Relaxed surfaces of Cu2GeSe2S (Cmc21)

Miller indices refer to the conventional cell with roughly a = 11.4 Å, b = 6.7 Å, c = 6.3 Å. A slab's termination, or an adsorbate's site, needn't be the most stable one. Unless it was free, the lattice is the bulk crystal's, which may come from another functional.

A (100) slab (8 Cu, 4 Ge, 4 S and 8 Se atoms), relaxed in r2SCAN+rVV10:
24
Lattice="6.323 0 0 0 6.6253 0 0 0 23.7894" pbc="T T F"
Se 5.555 1.183 7.017
Se 2.394 5.442 7.017
Cu 3.368 0.831 7.789
Cu 0.206 5.794 7.789
Ge 6.211 2.189 9.005
S 2.266 2.26 9.039
Ge 3.05 4.436 9.005
S 5.428 4.366 9.039
Cu 3.146 1.15 10.785
Cu 6.307 5.475 10.785
Se 5.518 1.111 10.975
Se 2.356 5.515 10.975
Se 2.356 2.202 12.814
Se 5.518 4.423 12.814
Cu 6.307 2.163 13.004
Cu 3.146 4.463 13.004
Ge 3.05 1.124 14.784
S 5.428 1.053 14.75
Ge 6.211 5.502 14.784
S 2.266 5.572 14.75
Cu 0.206 2.482 16.001
Cu 3.368 4.144 16.001
Se 2.394 2.129 16.772
Se 5.555 4.496 16.772

A (001) slab (8 Cu, 4 Ge, 4 S and 8 Se atoms), relaxed in r2SCAN+rVV10 with the first 12 atoms held:
24
Lattice="6.6253 0 0 -3.3126 5.762 0 0 0 24.4697" pbc="T T F"
S 4.398 0 10.231
Se 1.117 1.944 10.294
Se -2.196 3.818 10.294
Ge 2.212 0 11.015
Cu 5.474 1.781 11.077
Cu 2.161 3.981 11.077
S 2.228 0 13.393
Se -1.117 1.944 13.455
Se 2.196 3.818 13.455
Ge 4.414 0 14.177
Cu 1.152 1.781 14.238
Cu -2.161 3.981 14.238
S 2.218 0 7.126
Se 5.484 1.929 7.063
Se 2.172 3.833 7.063
Ge 4.332 0 7.784
Cu 1.112 1.82 7.858
Cu -2.2 3.942 7.858
S 4.418 0 16.487
Se 1.275 1.832 16.652
Se -2.037 3.93 16.652
Cu -1.029 1.846 16.77
Cu 2.283 3.916 16.77
Ge 2.405 0 17.869

A (021) slab (16 Cu, 8 Ge, 8 S and 16 Se atoms), relaxed in r2SCAN+rVV10 with the first 18 atoms held:
48
Lattice="9.1736 0 0 1.9352 8.9671 0 0 0 25.3941" pbc="T T F"
Se 6.133 2.453 10.639
Se 3.692 5.478 10.639
S 10.521 8.493 10.639
S 2.375 1.917 11.094
Se 9.119 4.863 11.151
Se 6.677 7.888 11.151
Cu 3.3 0.375 12.439
Cu 1.063 3.146 12.439
Ge 7.796 6.293 12.455
Ge 10.77 8.694 12.939
Cu 6.311 2.805 13.012
Cu 4.073 5.577 13.012
Se 8.507 1.96 13.573
S 6.163 4.975 13.573
Se 3.71 7.902 13.573
S 9.126 7.366 14.028
Se 4.761 1.345 14.085
Se 2.319 4.37 14.085
Se 6.295 0.128 7.533
Se 1.453 6.126 7.533
S 3.799 3.067 7.755
Cu 4.107 0.852 7.879
Cu 1.699 3.835 7.879
Ge 8.456 6.826 7.919
S 6.779 5.472 8.143
Se 9.068 2.42 8.182
Se 4.279 8.354 8.182
Ge 1.056 0.853 9.471
Cu 7.648 3.871 9.476
Cu 5.397 6.659 9.476
Cu 6.455 0.116 9.945
Ge 4.009 3.236 9.928
Cu 1.475 6.286 9.945
Ge 3.178 2.565 15.442
Cu 10.078 5.908 15.523
Cu 7.901 8.605 15.523
Ge 6.496 5.244 15.926
Cu 8.889 2.056 15.952
Cu 3.885 8.255 15.952
Cu 5.467 2.02 16.336
Cu 3.127 4.918 16.336
Se 8.569 4.38 16.548
Se 6.089 7.452 16.548
S 1.761 1.421 16.626
S 5.004 4.039 17.12
Se 7.295 0.841 17.226
Se 2.361 6.954 17.226
Ge 9.137 7.375 17.695

A (310) slab (16 Cu, 8 Ge, 8 S and 16 Se atoms), relaxed in r2SCAN+rVV10:
48
Lattice="6.323 0 0 0 11.4875 0 0 0 28.5932" pbc="T T F"
Se 5.36 0.205 7.068
Cu 3.169 0.304 8.029
S 2.219 2.298 8.123
Se 2.361 9.548 8.201
Ge 0.257 1.481 8.551
Cu 0.219 10.41 8.7
Cu 3.097 1.98 10.178
Se 5.612 5.869 10.248
Ge 3.049 9.673 10.409
Se 5.459 2.128 10.481
S 5.415 9.618 10.485
Cu 3.444 5.984 11.107
Cu 6.306 0.031 11.354
Se 2.394 3.9 11.528
Ge 6.24 7.7 11.517
Se 2.363 0.118 11.557
S 2.295 7.804 11.56
Cu 0.008 4.061 11.663
Cu 3.187 7.686 13.622
Se 5.559 0.062 13.675
S 5.496 3.885 13.749
Cu 3.186 0.186 13.816
Ge 3.113 3.894 13.771
Se 5.563 7.731 13.767
S 2.334 1.993 14.844
Ge 6.274 1.983 14.822
Cu 0.024 5.692 14.777
Se 2.402 9.634 14.826
Se 2.397 5.815 14.918
Cu 0.026 9.68 14.972
Cu 3.17 1.817 16.93
Se 5.524 5.76 17.036
S 5.457 9.561 17.034
Se 5.556 1.978 17.065
Ge 3.078 9.666 17.076
Cu 3.145 5.847 17.239
Cu 0.282 11.381 17.486
Se 2.298 3.75 18.112
S 2.254 7.747 18.108
Ge 6.21 7.692 18.184
Se 2.451 0.009 18.345
Cu 6.259 3.898 18.415
Cu 3.38 6.956 19.893
Ge 3.418 4.397 20.042
Se 5.522 7.817 20.393
S 5.381 3.58 20.47
Cu 0.008 5.574 20.564
Se 2.198 5.673 21.525

A (113) slab (48 Cu, 24 Ge, 24 S and 48 Se atoms), relaxed in r2SCAN+rVV10 with the first 52 atoms held:
144
Lattice="13.2928 0 0 -3.26 18.3547 0 0 0 26.095" pbc="T T F"
S 5.536 4.793 11.027
S 12.183 4.793 11.027
Ge 4.447 6.843 11.11
Ge 11.093 6.843 11.11
S 1.152 13.041 11.368
S 7.799 13.041 11.368
Cu 2.16 15.041 11.535
Cu 8.806 15.041 11.535
Se 2.242 3.002 11.751
Se 8.888 3.002 11.751
Cu 0.97 5.042 11.836
Cu 7.616 5.042 11.836
Se 4.473 11.302 12.073
Se 11.119 11.302 12.073
Cu -0.928 13.374 12.146
Cu 5.719 13.374 12.146
Se 5.518 1.183 12.418
Se 12.164 1.183 12.418
Cu 4.528 3.376 12.448
Cu 11.175 3.376 12.448
Se 1.102 9.483 12.74
Se 7.749 9.483 12.74
Ge 2.242 11.532 12.757
Ge 8.888 11.532 12.757
S -1.068 17.756 13.006
S 5.578 17.756 13.006
Ge 1.102 1.45 13.089
Ge 7.749 1.45 13.089
S 4.455 7.649 13.347
S 11.101 7.649 13.347
Cu -1.184 9.649 13.514
Cu 5.462 9.649 13.514
Se 2.284 15.965 13.729
Se 8.93 15.965 13.729
Cu 1.012 18.005 13.815
Cu 7.658 18.005 13.815
Se 1.128 5.91 14.052
Se 7.775 5.91 14.052
Cu 2.374 7.982 14.125
Cu 9.021 7.982 14.125
Se -1.086 14.146 14.397
Se 5.56 14.146 14.397
Cu -2.076 16.338 14.427
Cu 4.571 16.338 14.427
Se 4.405 4.091 14.719
Se 11.051 4.091 14.719
Ge 5.544 6.14 14.736
Ge 12.19 6.14 14.736
S 2.234 12.364 14.985
S 8.88 12.364 14.985
Ge 1.145 14.413 15.068
Ge 7.791 14.413 15.068
S -1.055 15.607 6.902
S 4.435 5.209 7.278
S 11.076 5.224 7.263
Se 8.946 13.498 7.549
Ge -2.81 16.716 7.631
Se 2.211 13.742 7.716
Se 1.099 3.64 7.963
Se 7.758 3.638 7.997
Cu 4.982 6.982 8.295
Cu 11.631 6.992 8.287
Se 5.614 11.867 8.266
Se -1.117 12.041 8.349
Cu 0.661 15.445 8.251
Cu -2.132 14.242 8.411
Cu 2.598 5.341 8.535
Cu 9.251 5.357 8.527
Cu 8.584 15.482 8.553
Se 4.43 1.832 8.714
Se 11.084 1.846 8.697
Ge 5.541 3.891 8.711
Ge 12.183 3.906 8.699
Cu 4.259 13.638 8.85
S 2.189 10.225 8.98
S 8.872 10.167 9.03
Ge 1.118 12.149 9.044
Ge 7.819 12.096 9.082
S 1.182 0.038 9.41
S 7.788 0.083 9.353
Cu 2.172 2.137 9.479
Cu 8.818 2.092 9.483
Se -1.076 8.524 9.818
Se 5.549 8.528 9.819
Cu 4.254 10.607 9.763
Cu 10.933 10.606 9.773
Cu 5.733 0.477 10.126
Cu 12.422 0.56 10.144
Se 1.215 16.716 10.121
Se 7.861 16.83 10.239
Se 2.166 6.6 10.449
Cu 1.266 8.829 10.434
Cu 7.882 8.794 10.448
Se 8.812 6.587 10.452
Ge 5.523 17.021 10.675
Se -2.187 14.862 10.774
Se 4.459 14.896 10.797
Ge -1.052 16.947 10.8
S 1.161 2.237 15.256
S 7.825 2.209 15.352
Cu 8.744 4.32 15.649
Cu 2.186 4.353 15.677
Se -1.064 10.503 15.715
Se 5.582 10.484 15.727
Cu 4.367 12.55 15.905
Cu 11.015 12.564 15.9
Se 4.379 0.596 16.021
Se 11.183 0.573 16.07
Cu 12.407 2.734 16.256
Se 8.905 8.92 16.342
Cu 5.81 2.586 16.352
Se 2.28 8.892 16.357
Cu 1.167 11.126 16.577
Cu 7.805 11.144 16.58
Se -2.053 17.08 16.727
Ge 8.935 0.674 16.758
S -1.202 6.972 16.84
Se 4.489 16.963 16.776
S 5.393 6.861 16.873
Cu 2.129 17.045 16.867
Cu 8.922 16.962 16.888
Cu 1.053 7.062 17.046
Ge 2.187 1.015 17.119
Cu 7.635 7.096 17.05
Cu 4.166 4.877 17.312
S 1.132 15.095 17.286
S 7.806 15.081 17.289
Ge 11.11 9.154 17.449
Cu -1.136 15.048 17.446
Cu 5.561 14.977 17.443
Ge 4.485 9.122 17.464
Cu 11.324 4.964 17.663
Se 1.781 5.044 17.915
Se 8.958 5.324 17.881
Ge 7.561 3.445 18.101
Ge 2.218 13.14 18.074
Ge 8.877 13.118 18.08
Se -2.116 13.111 18.288
Se 4.518 13.093 18.301
Se -0.263 3.591 18.363
Se 5.325 3.283 18.62
S 8.754 1.685 18.746
Se 0.781 11.635 18.886
Se 7.424 11.629 18.894

A (110) slab (8 Cu, 4 Ge, 4 S and 8 Se atoms), relaxed in r2SCAN+rVV10:
24
Lattice="6.323 0 0 0 6.6464 0 0 0 23.7582" pbc="T T F"
Se 5.495 5.62 6.882
S 2.225 1.269 7.044
Cu 3.369 6.159 7.657
Ge 0.27 0.754 7.839
Cu 3.118 2.12 8.917
Se 5.458 2.456 8.948
Se 2.384 4.453 9.023
Cu 0.023 4.801 8.976
Cu 6.322 1.064 10.709
S 5.442 5.602 10.927
Se 2.369 1.194 11.019
Ge 3.067 5.601 10.952
Se 5.53 2.234 12.739
S 2.281 4.473 12.832
Ge 6.228 4.474 12.806
Cu 3.16 2.365 13.049
Se 5.546 5.622 14.735
Se 2.296 0.973 14.81
Cu 6.279 1.308 14.841
Cu 3.184 5.274 14.782
Ge 3.432 2.675 15.919
Cu 0.208 3.916 16.102
S 5.387 2.16 16.714
Se 2.333 4.455 16.876

A (010) slab (16 Cu, 8 Ge, 8 S and 16 Se atoms), relaxed in r2SCAN+rVV10:
48
Lattice="6.323 0 0 0 11.5241 0 0 0 25.2204" pbc="T T F"
S 2.233 0 7.042
Se 2.486 3.836 6.983
Se 2.486 7.688 6.983
Cu 0.294 3.858 7.735
Cu 0.294 7.666 7.735
Ge 0.315 0 8.015
Se 5.343 1.94 8.049
Se 5.343 9.584 8.049
Ge 3.107 5.762 8.139
Cu 2.949 1.818 8.17
S 5.547 5.762 8.207
Cu 2.949 9.706 8.17
Cu 6.286 1.757 10.271
Cu 6.286 9.767 10.271
Ge 0.002 5.762 10.392
S 2.376 5.762 10.37
Se 2.343 1.969 10.484
Se 2.343 9.555 10.484
Ge 3.059 0 11.527
S 5.426 0 11.495
Se 5.596 3.81 11.479
Cu 3.226 4.003 11.472
Cu 3.226 7.521 11.472
Se 5.596 7.714 11.479
S 2.264 0 13.725
Ge 6.22 0 13.694
Se 2.434 3.81 13.742
Cu 0.065 4.003 13.748
Cu 0.065 7.521 13.748
Se 2.434 7.714 13.742
Se 5.504 1.969 14.736
Se 5.504 9.555 14.736
Ge 3.164 5.762 14.829
Cu 3.125 1.757 14.949
S 5.538 5.762 14.851
Cu 3.125 9.767 14.949
S 2.385 5.762 17.014
Cu 6.11 1.818 17.051
Ge 6.268 5.762 17.081
Cu 6.11 9.706 17.051
Ge 3.476 0 17.205
Se 2.182 1.94 17.172
Se 2.182 9.584 17.172
Cu 3.456 3.858 17.486
Cu 3.456 7.666 17.486
S 5.395 0 18.179
Se 5.648 3.836 18.237
Se 5.648 7.688 18.237

A (130) slab (20 Cu, 10 Ge, 10 S and 20 Se atoms), relaxed in r2SCAN+rVV10:
60
Lattice="6.323 0 0 0 17.6006 0 0 0 25.0224" pbc="T T F"
S 2.226 16.883 6.988
Se 5.473 14.599 7.519
Se 2.494 2.928 7.797
Ge 0.29 16.559 7.903
Cu 3.387 15.424 8.126
Se 5.392 0.866 8.479
Cu 0.289 2.851 8.511
Se 2.476 6.714 8.463
Cu 3.004 0.703 8.562
Cu 0.284 6.608 9.225
S 2.262 10.525 9.161
Ge 3.098 4.621 9.277
S 5.546 4.633 9.329
Se 5.367 8.487 9.828
Cu 0.023 14.628 9.76
Cu 2.966 8.529 9.943
Se 2.382 14.306 9.993
Ge 0.324 10.426 10.108
Se 5.456 12.391 10.471
Cu 3.123 12.047 10.56
Cu 6.306 0.355 10.669
Se 2.363 0.547 10.868
S 5.442 15.978 11.414
S 2.307 4.209 11.473
Ge 6.27 4.216 11.49
Ge 3.064 15.996 11.476
Cu 6.299 8.136 12.048
Se 5.537 2.093 12.181
Se 2.356 7.896 12.169
Cu 3.165 2.304 12.467
Cu 0.004 11.556 12.555
Se 2.376 11.767 12.842
Se 5.518 5.964 12.853
Cu 3.137 5.724 12.975
Ge 3.108 9.644 13.532
S 5.468 9.651 13.549
Ge 6.226 15.464 13.546
S 2.281 15.482 13.608
Se 5.524 13.313 14.155
Cu 3.144 13.505 14.353
Cu 6.285 1.813 14.462
Se 2.295 1.468 14.551
Ge 3.486 3.433 14.914
Se 5.543 17.155 15.03
Cu 6.127 5.331 15.079
Se 2.206 5.373 15.195
Cu 3.184 16.832 15.262
S 2.384 9.227 15.694
Ge 6.26 9.239 15.745
Cu 3.445 7.251 15.797
S 5.423 3.335 15.862
Cu 3.45 11.009 16.511
Se 2.23 12.994 16.543
Cu 6.165 13.157 16.461
Se 5.638 7.146 16.56
Cu 0.225 16.036 16.896
Ge 3.452 14.902 17.119
Se 5.656 10.932 17.225
Se 2.311 16.862 17.504
S 5.388 14.578 18.035

A (113) slab (24 Cu, 12 Ge, 12 S and 24 Se atoms), relaxed in r2SCAN+rVV10 with the first 27 atoms held:
72
Lattice="6.6464 0 0 -3.26 18.3547 0 0 0 25.7538" pbc="T T F"
S -1.068 17.756 10.686
Ge 1.102 1.45 10.769
S 4.455 7.649 11.027
Cu -1.184 9.649 11.194
Se 2.284 15.965 11.41
Cu 1.012 18.005 11.495
Se 1.128 5.91 11.732
Cu 2.374 7.982 11.805
Se -1.086 14.146 12.077
Cu -2.076 16.338 12.107
Se 4.405 4.091 12.399
Ge 5.544 6.14 12.416
S 2.234 12.364 12.665
Ge 1.145 14.413 12.748
S 1.11 2.257 13.006
Cu 2.118 4.257 13.172
Se -1.06 10.573 13.388
Cu 4.314 12.613 13.474
Se 4.43 0.517 13.71
Cu 5.676 2.59 13.784
Se 2.216 8.754 14.056
Cu 1.226 10.946 14.085
Ge 2.2 0.748 14.395
Se -2.2 17.053 14.378
S -1.11 6.972 14.643
Ge 4.447 9.021 14.727
S 1.152 15.219 14.985
S -2.169 18.188 6.909
Se -1.124 8.101 7.165
Se 1.16 16.618 7.639
Cu 1.633 1.601 7.936
Se 2.204 6.502 7.945
Cu 2.659 18.33 8.185
Se -2.167 14.838 8.355
Ge -1.057 16.89 8.359
Cu 0.82 8.312 8.484
Cu -1.548 9.76 8.6
S 5.507 4.755 8.651
Ge 4.425 6.667 8.711
S 1.212 13.047 8.973
Cu 2.208 15.066 9.133
Cu 0.916 5.173 9.435
Se 2.223 3.122 9.474
Cu -0.786 13.568 9.767
Se 4.53 11.498 9.9
Se 5.473 1.195 10.112
Cu 4.546 3.407 10.107
Ge 2.194 11.646 10.329
Se 1.14 9.51 10.462
Cu 2.114 17.302 15.341
Se 2.169 5.137 15.38
Cu 0.991 7.212 15.567
Se -2.152 13.603 15.658
Se 5.585 3.539 15.99
Cu -0.821 15.751 15.994
Cu 4.401 5.611 16.081
Se 1.134 11.616 16.422
Ge 2.267 13.697 16.375
S 2.082 1.6 16.507
Cu -1.196 11.69 16.531
Cu 4.275 1.819 16.748
S 4.455 9.766 16.944
Cu 2.223 9.664 17.141
Ge 1.106 3.81 17.158
Cu -2.088 18.089 17.309
Se 5.479 0.024 17.578
Ge 0.951 16.439 17.799
Se 1.178 7.768 17.928
Ge -1.127 8.055 18.176
Se 4.098 6.315 18.319
Se -1.261 16.195 18.344
S 2.165 14.681 18.388

A (113) slab (24 Cu, 12 Ge, 12 S and 24 Se atoms), relaxed in r2SCAN+rVV10 with the first 27 atoms held:
72
Lattice="6.6464 0 0 -3.26 18.3547 0 0 0 25.7538" pbc="T T F"
S -1.068 17.756 10.686
Ge 1.102 1.45 10.769
S 4.455 7.649 11.027
Cu -1.184 9.649 11.194
Se 2.284 15.965 11.41
Cu 1.012 18.005 11.495
Se 1.128 5.91 11.732
Cu 2.374 7.982 11.805
Se -1.086 14.146 12.077
Cu -2.076 16.338 12.107
Se 4.405 4.091 12.399
Ge 5.544 6.14 12.416
S 2.234 12.364 12.665
Ge 1.145 14.413 12.748
S 1.11 2.257 13.006
Cu 2.118 4.257 13.172
Se -1.06 10.573 13.388
Cu 4.314 12.613 13.474
Se 4.43 0.517 13.71
Cu 5.676 2.59 13.784
Se 2.216 8.754 14.056
Cu 1.226 10.946 14.085
Ge 2.2 0.748 14.395
Se -2.2 17.053 14.378
S -1.11 6.972 14.643
Ge 4.447 9.021 14.727
S 1.152 15.219 14.985
S -2.159 18.201 6.904
Se -1.134 8.104 7.163
Se 1.161 16.628 7.645
Cu 1.631 1.611 7.942
Se 2.197 6.508 7.947
Cu 2.668 18.34 8.174
Se -2.171 14.846 8.362
Ge -1.057 16.894 8.356
Cu 0.808 8.318 8.482
Cu -1.576 9.765 8.59
S 5.5 4.754 8.656
Ge 4.417 6.665 8.704
S 1.209 13.046 8.974
Cu 2.2 15.071 9.137
Cu 0.907 5.181 9.436
Se 2.218 3.129 9.484
Cu -0.791 13.566 9.765
Se 4.526 11.496 9.907
Se 5.472 1.19 10.112
Cu 4.55 3.4 10.113
Ge 2.191 11.643 10.326
Se 1.139 9.509 10.463
Se 2.259 5.129 15.376
Cu 2.101 17.295 15.357
Cu 1.043 7.189 15.553
Se -2.15 13.538 15.689
Se 5.634 3.63 15.977
Cu -0.839 15.727 15.972
Cu 4.438 5.822 16.264
Se 1.129 11.584 16.441
Ge 2.259 13.678 16.378
S 2.126 1.615 16.498
Cu -1.212 11.597 16.558
Cu 4.326 1.888 16.694
Cu 2.157 9.534 17.043
S 4.412 9.669 16.958
Ge 1.153 3.828 17.136
Cu -2.06 18.122 17.323
Se 5.508 0.073 17.553
Ge -1.183 7.686 17.733
Ge 0.99 16.475 17.765
Se 1.112 7.684 17.972
Se -1.22 16.215 18.319
S 2.189 14.706 18.369
Se 4.002 6.232 18.592

A (021) slab (32 Cu, 16 Ge, 16 S and 32 Se atoms), relaxed in r2SCAN+rVV10 with the first 36 atoms held:
96
Lattice="9.1736 0 0 -3.8704 17.9343 0 0 0 25.8938" pbc="T T F"
S 8.586 0.474 11.138
Se 1.756 3.489 11.139
Se 4.198 6.514 11.139
S 6.651 9.441 11.138
Se -0.179 12.456 11.139
Se 2.263 15.481 11.139
S 0.44 7.05 11.593
S -1.495 16.017 11.593
Se 4.742 1.079 11.651
Se 7.184 4.104 11.651
Se 2.807 10.046 11.651
Se 5.249 13.071 11.651
Cu -0.873 5.821 12.939
Cu 1.365 8.592 12.939
Cu -2.808 14.788 12.939
Cu -0.571 17.559 12.939
Ge 5.861 2.674 12.955
Ge 3.926 11.641 12.955
Ge 8.835 0.273 13.438
Ge 6.9 9.24 13.438
Cu 2.138 3.39 13.512
Cu 4.375 6.162 13.512
Cu 0.203 12.357 13.512
Cu 2.44 15.129 13.512
Se 1.775 1.065 14.073
S 4.228 3.992 14.073
Se 6.572 7.007 14.073
Se -0.16 10.032 14.073
S 2.293 12.959 14.073
Se 4.637 15.974 14.073
S 7.191 1.601 14.528
S 5.255 10.568 14.528
Se 0.384 4.597 14.585
Se 2.826 7.622 14.585
Se -1.551 13.564 14.585
Se 0.891 16.589 14.585
Ge 6.376 2.416 7.061
Ge 4.176 5.254 7.56
Se 4.26 8.934 7.73
Se -2.35 11.659 7.947
Se 5.894 0.16 8.027
Se 8.588 2.574 8.036
S 0.02 14.777 8.228
Cu 3.812 16.795 8.151
Cu -0.019 16.962 8.249
S 1.884 5.853 8.275
Cu 2.184 8.078 8.347
Cu -2.016 13.908 8.268
Cu -0.1 4.776 8.373
Se 2.246 0.633 8.631
Se 7.447 6.461 8.637
S 2.968 12.425 8.614
S 4.776 3.41 8.725
Se 0.494 9.6 8.704
Ge 4.7 11.101 8.693
Cu 5.171 7.109 8.83
Se 5.361 15.323 8.809
Cu 3.401 2.196 10.013
Cu 5.76 5.026 9.957
Ge -0.8 8.179 9.98
Cu 1.565 11.352 9.993
Cu 3.688 13.982 10.025
Ge -2.781 17.102 10.006
Cu 4.503 9.011 10.343
Cu -0.475 2.665 10.421
Cu -2.439 11.677 10.373
Ge 0.151 14.688 10.425
Cu 2.617 17.815 10.388
Ge 2.049 5.718 10.526
Ge 1.413 6.254 15.916
Ge -0.502 15.181 15.944
Cu 5.881 0.408 16.019
Cu 8.135 3.141 15.971
Cu 3.965 9.268 15.997
Cu 6.281 12.08 16.006
Cu 2.708 15.913 16.168
Ge 4.509 3.789 16.395
Cu 7.123 6.893 16.414
Ge 2.59 12.722 16.39
Cu 1.985 0.635 16.454
Cu 0.055 9.613 16.478
Cu 5.143 15.871 16.545
Se 4.69 13.545 17.043
Se 4.102 1.588 17.071
Se 6.605 4.61 17.051
S 0.018 7.448 17.141
Se 2.237 10.527 17.076
S 1.291 14.409 17.237
S -1.894 16.363 17.154
Se 0.008 1.528 17.355
S 2.851 5.135 17.368
Cu 3.991 6.963 17.456
Se 5.664 8.443 17.541
Se -1.233 11.314 17.554
Se 3.757 17.615 17.578
Ge 5.766 10.799 18.331

A (201) slab (12 Cu, 6 Ge, 6 S and 12 Se atoms), relaxed in r2SCAN+rVV10 with the first 16 atoms held:
36
Lattice="6.6253 0 0 -3.3126 8.5546 0 0 0 28.0677" pbc="T T F"
Se 5.508 2.325 11.329
Cu 1.152 2.794 11.977
Se -2.196 5.924 12.073
Cu 2.161 6.613 12.48
S 2.228 0.97 12.724
Ge 4.414 1.549 13.252
Se 1.117 4.661 13.458
Cu -1.152 5.131 14.106
Se 2.196 8.261 14.202
Cu 1.152 0.395 14.609
S 4.398 3.306 14.853
Ge 2.212 3.886 15.381
Se -1.117 6.998 15.588
Cu 1.152 7.467 16.236
Se 1.117 2.043 16.332
Cu 5.474 2.731 16.739
Se 2.097 6.325 7.176
Cu 4.103 6.383 8.28
S -1.048 4.774 8.479
Ge 1.044 5.325 8.952
Se 1.216 0.008 9.15
Se 2.172 3.496 9.912
Cu 5.815 0.228 10.296
Cu 4.399 4.258 10.308
S 1.059 7.155 10.623
Ge -1.079 7.764 11.088
S 2.225 5.608 16.959
Ge -2.21 6.14 17.503
Se 4.644 0.734 17.757
Cu 2.358 0.747 17.881
Se -1.201 4.324 18.529
Cu 0.824 5.558 18.68
S -2.355 7.938 18.913
Cu -0.5 7.468 19.843
Ge 5.601 0.298 20.045
Se 1.414 6.671 20.691

A (111) slab (24 Cu, 12 Ge, 12 S and 24 Se atoms), relaxed in r2SCAN+rVV10 with the first 28 atoms held:
72
Lattice="9.1583 0 0 -4.3654 12.3987 0 0 0 26.8945" pbc="T T F"
Cu 2.597 5.127 11.321
Cu 4.994 11.326 11.321
S 4.148 0.792 11.453
S 6.545 6.991 11.453
Cu 5.51 2.495 11.988
Cu -1.252 8.695 11.988
Se 0.415 4.607 12.191
Se 2.812 10.806 12.191
Cu 0.201 2.238 12.636
Cu 2.597 8.438 12.636
Se 4.214 4.332 12.883
Se -2.548 10.531 12.883
Ge 3.108 0.026 13.383
Ge 5.505 6.225 13.383
Se 7.177 2.021 13.625
Se 0.415 8.22 13.625
Ge 0.122 5.942 14.096
Ge 2.518 12.141 14.096
Se 1.818 1.746 14.317
Se 4.214 7.945 14.317
Cu 3.114 3.697 14.925
Cu 5.51 9.896 14.925
S 7.157 5.594 14.971
S 0.396 11.794 14.971
Cu 6.963 3.44 15.573
Cu 0.201 9.639 15.573
S 1.752 5.303 15.704
S 4.148 11.503 15.704
S -0.309 2.458 7.148
S 2.125 8.722 7.173
Se 2.849 0.23 7.816
Se 4.844 6.483 7.757
Cu 0.987 3.84 8.159
Cu 3.126 10.354 8.21
Cu -2.157 6.132 8.274
Se 2.087 12.383 8.536
Se 0.064 5.974 8.562
Cu 5.131 4.424 8.835
Cu -1.811 10.617 8.861
Ge 7.974 1.712 8.955
Ge 1.201 8.031 8.964
Se 5.155 9.994 9.333
Se 2.926 3.71 9.398
Ge 2.524 1.393 9.744
Ge 4.844 7.678 9.798
Se -0.127 9.625 10.136
Se 6.719 3.384 10.156
Cu -1.195 5.425 10.584
Cu 1.204 11.626 10.608
S 0.422 1.097 10.705
S 2.762 7.307 10.722
Cu 3.174 6.949 16.218
Cu 0.847 0.709 16.253
Se 4.722 2.936 16.469
Se -2.022 9.198 16.468
Cu -2.141 6.783 16.946
Cu 4.518 0.539 16.967
Se -0.417 2.665 16.989
Se 1.966 8.871 17.042
Cu 6.619 1.935 17.611
Ge 0.795 4.592 17.728
Se 4.831 6.228 17.713
Cu -0.164 8.175 17.676
Ge 3.153 10.825 17.711
Se 2.382 0.364 17.975
Se -0.655 6.149 18.712
Cu 4.772 8.22 18.703
Ge -1.988 10.457 18.669
Se 1.707 12.36 18.709
Ge 4.591 3.983 18.773
S 2.313 3.98 19.189
S 4.779 10.289 19.198
